Relaxed surfaces of CaFeO3 (Pnma)

Miller indices refer to the conventional cell with roughly a = 5.3 Å, b = 7.5 Å, c = 5.3 Å. A slab's termination, or an adsorbate's site, needn't be the most stable one. Unless it was free, the lattice is the bulk crystal's, which may come from another functional.

A (010) slab (4 Ca, 4 Fe and 12 O atoms, net moment 14.6 μB), relaxed in RPBE with the first 10 atoms held:
20
Lattice="5.3652 0 0 0 5.4074 0 0 0 20.9721" pbc="T T F"
O 3.83 1.211 6.231
O 4.218 3.915 6.231
Fe 5.266 0.176 6.513
Fe 2.782 2.88 6.513
O 1.16 1.425 6.686
O 1.522 4.128 6.686
Ca 2.647 0.197 8.413
O 3.025 2.644 8.413
Ca 0.036 2.901 8.413
O 5.023 5.348 8.413
O 1.152 1.54 10.069
O 1.531 4.244 10.069
Fe 2.702 2.687 10.335
Fe 5.346 5.39 10.335
O 3.828 1.153 10.547
O 4.22 3.857 10.547
Ca 0.093 2.488 11.946
Ca 2.59 5.192 11.946
O 0.269 0.075 12.208
O 2.413 2.779 12.208

A (010) slab with H added as an adsorbate (4 Ca, 4 Fe, 1 H and 12 O atoms, net moment 14.8 μB), relaxed in RPBE with the first 10 atoms held:
21
Lattice="5.3652 0 0 0 5.4074 0 0 0 20.9721" pbc="T T F"
O 0.287 0.082 6.282
O 2.395 2.786 6.282
Ca 0.08 2.489 6.526
Ca 2.603 5.193 6.526
O 3.837 1.165 7.907
O 4.211 3.869 7.907
Fe 0 0 8.16
Fe 2.683 2.704 8.16
O 1.154 1.539 8.413
O 1.529 4.242 8.413
O 3.032 2.615 10.048
O 5.022 5.394 10.037
Ca 2.629 0.198 10.11
Ca 0.05 2.897 10.166
O 1.191 1.495 11.837
O 1.485 4.232 11.798
Fe 0.031 0.012 11.957
Fe 2.699 2.819 11.959
O 4.173 3.937 12.19
O 3.811 1.17 12.535
H 3.175 0.522 12.891

A (010) slab (4 Ca, 4 Fe and 12 O atoms, net moment 14.8 μB), relaxed in RPBE with the first 10 atoms held:
20
Lattice="5.3652 0 0 0 5.4074 0 0 0 20.9721" pbc="T T F"
O 0.287 0.082 6.282
O 2.395 2.786 6.282
Ca 0.08 2.489 6.526
Ca 2.603 5.193 6.526
O 3.837 1.165 7.907
O 4.211 3.869 7.907
Fe 0 0 8.16
Fe 2.683 2.704 8.16
O 1.154 1.539 8.413
O 1.529 4.242 8.413
O 3.001 2.662 10.011
O 5.047 5.366 10.01
Ca 2.653 0.147 10.263
Ca 0.029 2.851 10.259
O 1.291 1.45 11.817
O 1.389 4.153 11.817
Fe 5.333 0.101 11.957
Fe 2.712 2.804 11.956
O 3.971 1.283 12.175
O 4.072 3.987 12.172
